Relaxed structures from a DFT study of Zn on In's site in free-standing monolayer InSe

They can include metastable forms and reference structures, such as a clean host or a free molecule. Learned potentials proposed many of the starting structures, and made any amorphous part.

A slab (In71Se72Zn, charge +2, net moment 1 μB), relaxed in r2SCAN+rVV10:
144
Lattice="24.0428 0 0 -12.0214 20.8217 0 0 0 21" pbc="T T F"
Se 4.023 2.322 7.792
Se 8.012 2.307 7.813
Se 12.021 2.303 7.816
Se 16.028 2.308 7.811
Se 20.017 2.322 7.792
Se 0 2.495 7.81
Se -2.011 5.78 7.824
Se 2.009 5.78 7.823
Se 6.004 5.784 7.814
Se 10.011 5.779 7.845
Se 14.031 5.78 7.835
Se 18.032 5.784 7.807
Se -4.017 9.247 7.81
Se 0.002 9.236 7.83
Se 4.011 9.25 7.8
Se 8.006 9.258 7.816
Se 12.022 9.261 7.833
Se 16.03 9.254 7.801
Se -6.021 12.719 7.81
Se 2.014 12.719 7.843
Se 6.013 12.721 7.8
Se 10.013 12.726 7.812
Se 14.025 12.723 7.808
Se -8.02 16.19 7.826
Se -4.021 16.206 7.83
Se 0.001 16.207 7.843
Se 4.017 16.201 7.817
Se 8.015 16.188 7.826
Se 12.02 16.175 7.793
Se -9.86 19.574 7.807
Se 9.859 19.574 7.809
Se -6.01 19.672 7.823
Se -2.005 19.671 7.797
Se 2.001 19.669 7.797
Se 6.005 19.669 7.824
Se -2.011 12.72 7.864
In -0.001 0 8.115
In 16.008 -0.001 9.096
In 4.095 0.071 9.146
In 19.943 0.07 9.145
In 2.109 3.51 9.146
In 6.031 3.481 9.094
In 10.019 3.451 9.087
In 14.024 3.456 9.086
In 18.007 3.483 9.093
In 21.931 3.508 9.146
In 0 6.924 9.106
In 12.025 6.943 9.081
In 20.022 6.944 9.097
In 4.013 6.954 9.098
In 7.999 6.95 9.088
In 16.04 6.951 9.087
In -2.012 10.381 9.088
In 2.015 10.391 9.09
In 6.001 10.416 9.09
In 10.006 10.415 9.087
In 14.04 10.414 9.087
In 18.025 10.406 9.089
In -4.037 13.888 9.088
In 0.01 13.887 9.083
In 4.03 13.889 9.089
In 8.004 13.864 9.096
In 12.02 13.853 9.093
In 16.025 13.866 9.096
In 10.032 17.237 9.145
In 14.004 17.24 9.145
In -6.024 17.36 9.106
In -2.014 17.373 9.089
In 2.022 17.37 9.089
In 6.013 17.354 9.104
In -3.99 20.819 9.098
In 0 20.808 9.09
In 4.015 0.037 11.925
In 20.024 0.036 11.924
In 2.04 3.458 11.924
In 6.019 3.474 11.886
In 10.017 3.45 11.875
In 14.025 3.455 11.874
In 18.019 3.476 11.885
In 22.001 3.456 11.924
In -0.001 6.919 11.889
In 4.005 6.944 11.884
In 7.997 6.949 11.875
In 12.025 6.943 11.875
In 20.03 6.934 11.883
In 16.042 6.951 11.874
In -2.012 10.38 11.878
In 2.015 10.39 11.877
In 6.001 10.416 11.877
In 10.006 10.417 11.874
In 14.04 10.415 11.874
In 18.026 10.407 11.876
In -4.037 13.889 11.878
In 0.01 13.887 11.879
In 4.031 13.889 11.876
In 8.01 13.877 11.884
In 12.02 13.866 11.885
In 16.02 13.879 11.883
In 10.044 17.325 11.924
In 13.993 17.327 11.924
In -6.028 17.363 11.889
In -2.015 17.374 11.877
In 2.023 17.371 11.876
In 6.017 17.357 11.888
In -4.004 20.817 11.884
In 0 20.808 11.876
In 4 20.819 11.883
Zn 12.02 20.819 12.812
Se -0.001 2.342 13.148
Se 12.021 2.304 13.144
Se 10.013 5.78 13.114
Se 14.03 5.78 13.121
Se 0.002 9.244 13.142
Se 8.007 9.258 13.145
Se 12.022 9.26 13.124
Se -2.01 12.72 13.098
Se 2.013 12.72 13.12
Se -4.014 16.202 13.141
Se 0.001 16.207 13.119
Se 9.99 19.65 13.149
Se -9.993 19.651 13.149
Se 4.032 2.328 13.208
Se 8.015 2.31 13.155
Se 16.025 2.311 13.155
Se 20.007 2.328 13.206
Se -2.01 5.78 13.165
Se 2.007 5.78 13.167
Se 6.008 5.784 13.155
Se 18.027 5.784 13.16
Se -4.017 9.247 13.155
Se 4.011 9.25 13.166
Se 16.028 9.254 13.159
Se -6.021 12.719 13.155
Se 6.013 12.722 13.165
Se 10.014 12.722 13.155
Se 14.023 12.719 13.159
Se -8.02 16.191 13.163
Se 4.011 16.198 13.153
Se 8.014 16.191 13.161
Se 12.02 16.163 13.204
Se -6.011 19.67 13.167
Se -2.004 19.671 13.168
Se 2.002 19.669 13.167
Se 6.006 19.668 13.163

A slab (In71Se72Zn, charge +1), relaxed in r2SCAN+rVV10:
144
Lattice="24.0428 0 0 -12.0214 20.8217 0 0 0 21" pbc="T T F"
Se 4.031 2.326 7.798
Se 8.025 2.314 7.824
Se 12.023 2.312 7.823
Se 16.02 2.314 7.824
Se 20.014 2.328 7.797
Se 0.001 2.495 7.81
Se -2.009 5.793 7.83
Se 2.011 5.793 7.831
Se 6.017 5.793 7.822
Se 10.021 5.785 7.822
Se 14.024 5.786 7.821
Se 18.028 5.794 7.823
Se -4.006 9.262 7.821
Se 0.001 9.254 7.824
Se 4.008 9.262 7.82
Se 8.014 9.256 7.822
Se 12.023 9.253 7.821
Se 16.031 9.256 7.823
Se -6.004 12.723 7.823
Se -2.002 12.727 7.826
Se 2.003 12.727 7.825
Se 6.006 12.722 7.82
Se 10.014 12.717 7.825
Se 14.031 12.717 7.825
Se -8.01 16.187 7.835
Se -4.008 16.197 7.828
Se 0.001 16.195 7.827
Se 4.01 16.197 7.827
Se 8.011 16.185 7.831
Se 12.024 16.17 7.799
Se -9.863 19.577 7.818
Se 9.862 19.576 7.817
Se -6 19.667 7.835
Se -1.997 19.662 7.823
Se 1.998 19.662 7.822
Se 6 19.667 7.831
In -0.001 0.002 8.146
In 8.041 0.004 9.107
In 12.022 0.002 9.105
In 16.003 0.003 9.106
In 4.105 0.071 9.147
In 19.937 0.072 9.143
In 2.114 3.52 9.142
In 6.045 3.49 9.099
In 10.03 3.477 9.102
In 14.015 3.477 9.102
In 18 3.491 9.099
In 21.931 3.521 9.142
In 8.026 6.947 9.101
In 12.023 6.941 9.101
In 16.019 6.947 9.101
In -4.022 6.963 9.104
In 0.001 6.953 9.109
In 4.024 6.963 9.104
In -6.01 10.412 9.103
In -2.002 10.416 9.103
In 2.005 10.416 9.102
In 6.012 10.411 9.102
In 10.019 10.399 9.102
In 14.026 10.399 9.102
In 12.023 13.844 9.101
In -8.003 13.858 9.107
In -4.003 13.881 9.105
In 0.001 13.882 9.105
In 4.005 13.88 9.103
In 8.004 13.858 9.105
In 10.03 17.231 9.144
In 14.014 17.233 9.148
In -6 17.346 9.113
In 6.003 17.347 9.111
In -1.999 17.35 9.105
In 2.001 17.351 9.104
In 4.023 0.037 11.923
In 8.028 0.003 11.893
In 12.023 0.002 11.891
In 16.018 0.002 11.892
In 20.021 0.038 11.92
In 2.044 3.466 11.919
In 6.032 3.483 11.89
In 10.028 3.476 11.888
In 14.018 3.477 11.888
In 18.014 3.483 11.89
In 22.003 3.466 11.918
In 0.001 6.947 11.891
In 8.024 6.946 11.887
In 12.023 6.941 11.888
In 16.021 6.946 11.887
In -4.013 6.951 11.89
In 4.016 6.951 11.89
In -6.01 10.411 11.89
In -2.002 10.414 11.888
In 2.005 10.414 11.888
In 6.012 10.411 11.888
In 10.02 10.401 11.887
In 14.026 10.402 11.888
In -8.008 13.871 11.893
In -4.004 13.88 11.891
In 0.001 13.882 11.89
In 4.007 13.88 11.889
In 8.01 13.871 11.891
In 12.023 13.859 11.891
In -6.005 17.349 11.896
In 10.043 17.318 11.92
In 14.003 17.321 11.924
In -2 17.351 11.891
In 2.002 17.352 11.89
In 6.008 17.35 11.894
Zn 0.003 0.001 12.789
Se 0.002 2.34 13.137
Se -9.993 19.652 13.143
Se 9.997 19.653 13.133
Se 4.035 2.331 13.201
Se 8.022 2.317 13.163
Se 12.023 2.314 13.167
Se 16.023 2.316 13.162
Se 20.011 2.331 13.2
Se -2.005 5.785 13.161
Se 2.007 5.785 13.16
Se 6.017 5.79 13.162
Se 10.021 5.786 13.165
Se 14.025 5.786 13.166
Se 18.028 5.79 13.162
Se -4.005 9.257 13.166
Se 0.002 9.255 13.164
Se 4.008 9.257 13.166
Se 8.015 9.255 13.165
Se 12.023 9.253 13.166
Se 16.03 9.255 13.166
Se -6.007 12.723 13.168
Se -2.002 12.725 13.166
Se 2.005 12.725 13.164
Se 6.009 12.724 13.167
Se 10.017 12.718 13.162
Se 14.028 12.718 13.164
Se -8.013 16.192 13.166
Se -4.006 16.195 13.168
Se 0.001 16.195 13.166
Se 4.009 16.196 13.165
Se 8.016 16.192 13.164
Se 12.022 16.164 13.203
Se -6.007 19.668 13.165
Se -2 19.664 13.169
Se 2.003 19.664 13.168
Se 6.01 19.668 13.164

A slab (In71Se72Zn, net moment 1 μB), relaxed in r2SCAN+rVV10:
144
Lattice="24.0428 0 0 -12.0214 20.8217 0 0 0 21" pbc="T T F"
Se 4.017 2.319 7.806
Se 8.017 2.312 7.833
Se 12.022 2.314 7.826
Se 16.027 2.312 7.832
Se 20.027 2.32 7.804
Se -2.002 5.793 7.81
Se 2.004 5.793 7.811
Se 6.011 5.787 7.832
Se 10.019 5.785 7.827
Se 14.026 5.785 7.827
Se 18.033 5.788 7.831
Se -4.007 9.257 7.828
Se 0.001 9.253 7.833
Se 4.009 9.258 7.828
Se 8.015 9.255 7.826
Se 12.022 9.255 7.827
Se 16.029 9.255 7.825
Se -6.009 12.724 7.829
Se -2.002 12.726 7.826
Se 2.004 12.726 7.827
Se 6.01 12.724 7.829
Se 10.016 12.724 7.833
Se 14.029 12.724 7.833
Se -8.008 16.192 7.815
Se -4.009 16.197 7.835
Se 0.001 16.195 7.827
Se 4.011 16.197 7.834
Se 8.008 16.192 7.814
Se 12.022 16.185 7.807
Se -6.003 19.661 7.815
Se -2.001 19.665 7.829
Se 2.002 19.665 7.828
Se 6.005 19.661 7.813
Se 0.001 2.285 7.984
Se -10.044 19.682 7.994
Se 10.046 19.682 7.992
In 4.061 0.029 9.123
In 12.022 0.002 9.105
In 19.983 0.03 9.12
In 2.055 3.503 9.117
In 6.011 3.471 9.102
In 10.021 3.472 9.104
In 14.023 3.472 9.103
In 18.033 3.471 9.101
In 21.989 3.504 9.118
In -4.002 6.945 9.102
In 0 6.936 9.103
In 4.004 6.945 9.102
In 8.017 6.943 9.103
In 12.022 6.941 9.103
In 16.027 6.943 9.103
In -6.012 10.411 9.104
In -2.003 10.414 9.104
In 2.005 10.414 9.104
In 6.013 10.411 9.105
In 10.018 10.409 9.104
In 14.026 10.409 9.104
In -8.008 13.884 9.105
In -4.005 13.88 9.105
In 0.001 13.882 9.103
In 4.007 13.88 9.105
In 8.01 13.884 9.105
In 12.022 13.881 9.103
In 10.017 17.293 9.121
In 14.027 17.293 9.123
In -6.016 17.355 9.106
In -2.001 17.352 9.105
In 2.003 17.352 9.105
In 6.017 17.355 9.106
In -4.005 20.817 9.104
In 4.007 20.817 9.104
In 0 0.006 9.33
In 4.031 0.027 11.896
In 12.023 0.002 11.889
In 20.015 0.027 11.894
In 2.038 3.477 11.891
In 6.01 3.47 11.889
In 10.021 3.471 11.888
In 14.024 3.471 11.888
In 18.034 3.47 11.888
In 22.007 3.477 11.891
In -3.998 6.939 11.89
In 0 6.93 11.89
In 4 6.94 11.89
In 8.016 6.943 11.888
In 12.022 6.941 11.888
In 16.028 6.943 11.887
In -6.011 10.411 11.889
In -2.003 10.412 11.888
In 2.005 10.412 11.888
In 6.012 10.411 11.889
In 10.017 10.409 11.888
In 14.027 10.409 11.888
In -8.011 13.89 11.892
In -4.006 13.881 11.889
In 0.001 13.882 11.889
In 4.007 13.881 11.889
In 8.013 13.89 11.892
In 12.023 13.883 11.891
In 10.03 17.32 11.894
In 14.014 17.32 11.896
In -6.019 17.357 11.893
In -2.002 17.352 11.889
In 2.003 17.352 11.889
In 6.021 17.357 11.893
In -4.011 20.817 11.892
In 4.014 20.816 11.891
Zn -12.019 20.819 12.122
Se 0.001 2.256 13.006
Se -10.065 19.693 13.013
Se 10.068 19.694 13.011
Se 4.021 2.323 13.194
Se 8.017 2.313 13.159
Se 12.022 2.315 13.166
Se 16.028 2.313 13.158
Se 20.023 2.323 13.193
Se -2.001 5.785 13.177
Se 2.002 5.786 13.177
Se 6.011 5.787 13.159
Se 10.019 5.785 13.163
Se 14.026 5.784 13.163
Se 18.033 5.787 13.158
Se -4.006 9.255 13.162
Se 0.001 9.251 13.157
Se 4.008 9.255 13.163
Se 8.015 9.254 13.166
Se 12.022 9.255 13.164
Se 16.029 9.254 13.165
Se -6.009 12.724 13.163
Se -2.002 12.725 13.165
Se 2.004 12.725 13.165
Se 6.011 12.725 13.164
Se 10.016 12.724 13.16
Se 14.028 12.723 13.16
Se -8.011 16.196 13.181
Se -4.009 16.197 13.159
Se 0.001 16.195 13.165
Se 4.011 16.197 13.159
Se 8.013 16.196 13.18
Se 12.022 16.179 13.196
Se -6.009 19.663 13.181
Se -2.002 19.666 13.163
Se 2.004 19.666 13.163
Se 6.012 19.664 13.179

A slab (In71Se72Zn, net moment 1 μB), relaxed in HSE06:
144
Lattice="24.2335 0 0 -12.1167 20.9868 0 0 0 21" pbc="T T F"
Se 4.048 2.337 7.825
Se 8.08 2.33 7.844
Se 12.116 2.332 7.837
Se 16.153 2.332 7.841
Se 20.189 2.339 7.823
Se -2.019 5.835 7.835
Se 2.019 5.836 7.83
Se 6.058 5.832 7.843
Se 10.097 5.83 7.838
Se 14.136 5.83 7.838
Se 18.176 5.833 7.842
Se -4.039 9.329 7.841
Se -0.001 9.324 7.845
Se 4.038 9.329 7.839
Se 8.077 9.327 7.836
Se 12.117 9.327 7.837
Se 16.157 9.327 7.837
Se -6.056 12.824 7.84
Se -2.019 12.825 7.84
Se 2.018 12.825 7.838
Se 6.056 12.823 7.837
Se 10.095 12.823 7.839
Se 14.139 12.823 7.84
Se -8.071 16.32 7.829
Se -4.04 16.324 7.844
Se -0.001 16.322 7.838
Se 4.04 16.324 7.841
Se 8.073 16.319 7.824
Se 12.117 16.315 7.82
Se -6.053 19.818 7.833
Se -2.019 19.82 7.84
Se 2.017 19.82 7.838
Se 6.052 19.819 7.826
Se 0.001 2.321 7.969
Se -10.104 19.826 7.97
Se 10.105 19.824 7.966
In 4.089 0.028 9.121
In 12.116 0.001 9.093
In 20.146 0.027 9.113
In 2.068 3.527 9.117
In 6.061 3.499 9.096
In 10.1 3.499 9.093
In 14.134 3.499 9.092
In 18.174 3.499 9.092
In 22.167 3.526 9.121
In -4.037 6.999 9.097
In 0.001 6.992 9.099
In 4.036 6.998 9.093
In 8.079 6.997 9.092
In 12.117 6.995 9.091
In 16.154 6.997 9.093
In -6.059 10.492 9.095
In -2.02 10.495 9.096
In 2.019 10.494 9.094
In 6.059 10.492 9.092
In 10.097 10.491 9.091
In 14.137 10.491 9.091
In -8.074 13.991 9.093
In -4.038 13.991 9.095
In 0 13.991 9.094
In 4.038 13.99 9.092
In 8.074 13.992 9.088
In 12.117 13.99 9.088
In 10.096 17.431 9.115
In 14.139 17.433 9.115
In -6.061 17.49 9.097
In -2.018 17.489 9.094
In 2.018 17.489 9.092
In 6.063 17.491 9.09
In -4.037 20.984 9.097
In 4.037 20.984 9.09
In -0.001 -0.001 9.223
In 4.052 0.023 11.908
In 12.117 0.001 11.892
In 20.181 0.023 11.901
In 2.045 3.499 11.905
In 6.057 3.496 11.897
In 10.099 3.498 11.892
In 14.135 3.498 11.891
In 18.176 3.498 11.893
In 22.191 3.497 11.908
In -4.034 6.994 11.898
In 0 6.988 11.901
In 4.033 6.994 11.894
In 8.079 6.997 11.891
In 12.116 6.996 11.891
In 16.154 6.997 11.891
In -6.059 10.493 11.893
In -2.02 10.494 11.895
In 2.02 10.494 11.893
In 6.059 10.493 11.891
In 10.096 10.492 11.889
In 14.137 10.492 11.89
In -8.076 13.997 11.894
In -4.039 13.991 11.894
In 0 13.992 11.893
In 4.039 13.991 11.891
In 8.077 13.996 11.889
In 12.117 13.992 11.889
In -6.065 17.494 11.899
In -2.019 17.489 11.893
In 2.019 17.489 11.891
In 6.066 17.492 11.891
In 10.109 17.469 11.903
In 14.126 17.467 11.902
In -4.043 20.983 11.898
In 4.043 20.983 11.891
Zn 12.114 20.984 12.208
Se 0.001 2.291 13.038
Se -10.132 19.84 13.035
Se 10.127 19.841 13.039
Se 8.081 2.332 13.145
Se 12.118 2.332 13.146
Se 16.154 2.33 13.141
Se 6.059 5.832 13.143
Se 10.098 5.83 13.145
Se 14.136 5.83 13.144
Se 18.173 5.832 13.144
Se -4.039 9.328 13.148
Se 0.001 9.327 13.144
Se 4.04 9.328 13.145
Se 8.078 9.328 13.145
Se 12.116 9.328 13.143
Se 16.154 9.328 13.146
Se -6.059 12.825 13.145
Se -2.019 12.826 13.148
Se 2.02 12.826 13.146
Se 6.06 12.826 13.142
Se 10.096 12.825 13.139
Se 14.137 12.825 13.14
Se -4.041 16.325 13.143
Se 0.001 16.324 13.146
Se 4.042 16.325 13.139
Se -2.018 19.821 13.146
Se 2.02 19.821 13.143
Se 4.052 2.34 13.18
Se 20.179 2.339 13.176
Se -2.019 5.832 13.161
Se 2.02 5.832 13.161
Se -8.076 16.322 13.159
Se 8.076 16.322 13.154
Se 12.118 16.308 13.171
Se -6.057 19.82 13.162
Se 6.057 19.818 13.154

A slab (In71Se72Zn, charge -1), relaxed in r2SCAN+rVV10:
144
Lattice="24.0428 0 0 -12.0214 20.8217 0 0 0 21" pbc="T T F"
Se 4.001 2.31 7.841
Se 8.011 2.313 7.838
Se 12.02 2.314 7.838
Se 16.031 2.313 7.835
Se 20.043 2.31 7.832
Se -2.001 5.773 7.836
Se 2.002 5.776 7.833
Se 6.009 5.781 7.837
Se 10.016 5.782 7.839
Se 14.025 5.783 7.836
Se 18.034 5.781 7.833
Se -4.008 9.251 7.837
Se 0 9.251 7.836
Se 4.007 9.25 7.838
Se 8.014 9.253 7.837
Se 12.021 9.255 7.836
Se 16.028 9.254 7.836
Se -6.013 12.726 7.837
Se -2.005 12.724 7.837
Se 2.004 12.724 7.836
Se 6.013 12.725 7.836
Se 10.018 12.727 7.833
Se 14.025 12.727 7.832
Se -8.022 16.203 7.837
Se -4.01 16.197 7.837
Se -0.001 16.196 7.837
Se 4.008 16.196 7.835
Se 8.019 16.201 7.83
Se 12.021 16.203 7.833
Se -6.02 19.668 7.835
Se -2.008 19.667 7.84
Se 2.004 19.667 7.837
Se 6.019 19.667 7.832
Se 0 2.254 7.861
Se -10.069 19.695 7.855
Se 10.071 19.697 7.87
In 12.02 -0.002 9.112
In -1.975 3.442 9.116
In 1.971 3.446 9.111
In 5.993 3.46 9.111
In 10.011 3.465 9.112
In 14.03 3.466 9.109
In 18.052 3.459 9.106
In -3.997 6.928 9.109
In 0 6.928 9.11
In 3.997 6.928 9.112
In 8.007 6.938 9.111
In 12.021 6.941 9.11
In 16.035 6.937 9.108
In -6.009 10.412 9.109
In -2.003 10.407 9.109
In 2.002 10.406 9.11
In 6.009 10.412 9.11
In 10.017 10.418 9.109
In 14.025 10.419 9.108
In -8.02 13.897 9.109
In -4.011 13.885 9.11
In 0 13.881 9.11
In 4.01 13.884 9.108
In 8.018 13.898 9.107
In 12.022 13.902 9.105
In -10.03 17.394 9.112
In -6.022 17.359 9.111
In -2.008 17.353 9.111
In 2.007 17.353 9.109
In 6.022 17.358 9.107
In 10.023 17.388 9.113
In -8.057 20.804 9.113
In -4.025 20.819 9.113
In 4.022 20.817 9.108
In 8.048 20.81 9.114
In 0.006 0.006 9.394
In -1.953 3.409 11.902
In 1.955 3.419 11.896
In 5.993 3.46 11.894
In 10.012 3.465 11.896
In 14.033 3.466 11.893
In 18.055 3.459 11.89
In -3.991 6.921 11.893
In -0.001 6.92 11.896
In 3.991 6.923 11.896
In 8.006 6.938 11.895
In 12.022 6.942 11.893
In 16.037 6.937 11.892
In -6.008 10.412 11.893
In -2.003 10.405 11.894
In 2.001 10.405 11.894
In 6.008 10.413 11.894
In 10.017 10.421 11.892
In 14.027 10.421 11.892
In -8.022 13.904 11.893
In -4.012 13.885 11.895
In 0 13.881 11.895
In 4.011 13.885 11.893
In 8.022 13.904 11.891
In 12.023 13.907 11.888
In -10.045 17.423 11.898
In -6.027 17.361 11.896
In -2.009 17.352 11.896
In 2.009 17.353 11.893
In 6.027 17.36 11.893
In 10.038 17.42 11.897
In -8.081 20.809 11.899
In -4.03 20.818 11.897
In 0 20.819 11.896
In 4.03 20.818 11.893
In 8.082 20.81 11.899
Zn -12.01 20.817 12.002
Se 0.005 2.218 13.144
Se -10.092 19.71 13.15
Se 10.097 19.711 13.138
Se 4 2.311 13.164
Se 8.011 2.314 13.169
Se 12.024 2.314 13.167
Se 16.035 2.313 13.164
Se 20.039 2.309 13.17
Se -1.998 5.761 13.162
Se 1.998 5.764 13.165
Se 6.008 5.781 13.168
Se 10.017 5.784 13.166
Se 14.027 5.784 13.164
Se 18.035 5.779 13.165
Se -4.007 9.247 13.164
Se -0.001 9.248 13.166
Se 4.007 9.249 13.165
Se 8.015 9.256 13.166
Se 12.022 9.257 13.164
Se 16.028 9.254 13.165
Se -6.016 12.727 13.165
Se -2.005 12.723 13.166
Se 2.005 12.724 13.166
Se 6.017 12.73 13.163
Se 10.021 12.731 13.162
Se 14.022 12.73 13.164
Se -8.032 16.21 13.16
Se -4.012 16.197 13.168
Se 0 16.196 13.167
Se 4.012 16.197 13.164
Se 8.028 16.209 13.163
Se 12.019 16.201 13.166
Se -6.031 19.671 13.166
Se -2.008 19.667 13.167
Se 2.011 19.668 13.164
Se 6.029 19.669 13.163

A slab (In71Se72Zn, charge -1), relaxed in HSE06:
144
Lattice="24.2335 0 0 -12.1167 20.9868 0 0 0 21" pbc="T T F"
Se 4.029 2.326 7.849
Se 8.074 2.331 7.842
Se 12.118 2.332 7.844
Se 16.161 2.331 7.849
Se -2.017 5.821 7.848
Se 2.016 5.822 7.846
Se 6.055 5.827 7.844
Se 10.097 5.83 7.845
Se 14.138 5.83 7.847
Se 18.178 5.827 7.849
Se -4.039 9.324 7.85
Se 0 9.325 7.847
Se 4.039 9.325 7.847
Se 8.078 9.329 7.847
Se 12.117 9.33 7.849
Se 16.156 9.328 7.849
Se -6.061 12.827 7.85
Se -2.02 12.825 7.846
Se 2.021 12.825 7.847
Se -8.085 16.33 7.849
Se -4.041 16.324 7.845
Se 0.001 16.324 7.845
Se 4.042 16.324 7.848
Se -6.067 19.822 7.844
Se -2.022 19.822 7.845
Se 2.023 19.822 7.847
Se 6.068 19.822 7.85
Se -0.001 2.281 7.867
Se 20.204 2.327 7.852
Se 6.062 12.828 7.85
Se 10.099 12.83 7.852
Se 14.135 12.83 7.851
Se 8.084 16.33 7.851
Se 12.116 16.334 7.855
Se -10.142 19.846 7.866
Se 10.142 19.847 7.872
In -1.987 3.472 9.108
In 1.986 3.472 9.106
In 6.039 3.486 9.095
In 10.091 3.493 9.094
In 14.143 3.493 9.098
In 18.196 3.486 9.101
In -4.027 6.984 9.102
In 0 6.984 9.101
In 4.028 6.984 9.098
In 8.071 6.992 9.096
In 12.117 6.996 9.098
In 16.163 6.993 9.1
In -6.056 10.495 9.101
In -2.018 10.49 9.099
In 2.018 10.49 9.098
In 6.056 10.494 9.1
In 10.096 10.501 9.101
In 14.137 10.501 9.101
In -8.082 14.007 9.103
In -4.041 13.994 9.099
In 0 13.991 9.098
In 4.041 13.994 9.1
In 8.082 14.007 9.104
In 12.117 14.015 9.105
In -10.103 17.532 9.11
In -6.068 17.496 9.099
In -2.023 17.49 9.096
In 2.023 17.49 9.099
In 6.069 17.495 9.104
In 10.103 17.53 9.112
In -8.117 20.971 9.104
In -4.054 20.983 9.095
In 0 20.985 9.096
In 4.055 20.982 9.101
In 8.116 20.972 9.111
In 0 0.001 9.38
In -1.971 3.446 11.91
In 1.97 3.446 11.907
In 6.036 3.485 11.892
In 10.091 3.493 11.892
In 14.143 3.493 11.896
In 18.198 3.485 11.899
In -4.024 6.979 11.901
In 0 6.978 11.901
In 4.024 6.979 11.897
In 8.07 6.992 11.894
In 12.117 6.996 11.896
In 16.164 6.992 11.898
In -6.056 10.495 11.9
In -2.018 10.489 11.898
In 2.018 10.489 11.897
In 6.056 10.495 11.898
In 10.096 10.502 11.899
In 14.137 10.502 11.9
In -8.085 14.012 11.901
In -4.042 13.995 11.898
In 0 13.991 11.897
In 4.042 13.995 11.899
In 8.085 14.013 11.903
In 12.117 14.017 11.902
In -6.073 17.498 11.9
In -2.024 17.49 11.895
In 2.024 17.49 11.898
In 6.074 17.497 11.905
In -10.118 17.556 11.911
In 10.117 17.557 11.914
In -8.145 20.97 11.906
In -4.061 20.982 11.894
In 0 20.984 11.895
In 4.061 20.982 11.9
In 8.146 20.97 11.912
Zn -0.002 0.003 12.028
Se 0.001 2.259 13.148
Se 4.034 2.328 13.15
Se 8.073 2.331 13.144
Se 12.116 2.332 13.145
Se 16.16 2.331 13.149
Se 2.016 5.814 13.149
Se 6.056 5.825 13.145
Se 10.096 5.828 13.145
Se 14.137 5.829 13.148
Se -4.038 9.323 13.149
Se 0 9.324 13.149
Se 4.038 9.322 13.146
Se 8.078 9.326 13.148
Se 12.116 9.328 13.149
Se -6.062 12.829 13.149
Se -2.02 12.825 13.148
Se 2.02 12.825 13.149
Se 6.062 12.827 13.149
Se -4.042 16.325 13.148
Se 0 16.324 13.148
Se -6.073 19.825 13.147
Se -2.024 19.823 13.143
Se 2.023 19.823 13.147
Se -10.158 19.858 13.147
Se 10.161 19.858 13.15
Se 20.201 2.329 13.156
Se -2.015 5.814 13.15
Se 18.178 5.826 13.151
Se 16.155 9.327 13.15
Se 10.099 12.829 13.153
Se 14.135 12.829 13.152
Se -8.089 16.335 13.15
Se 4.041 16.325 13.151
Se 8.089 16.334 13.154
Se 12.117 16.331 13.158
Se 6.073 19.825 13.152
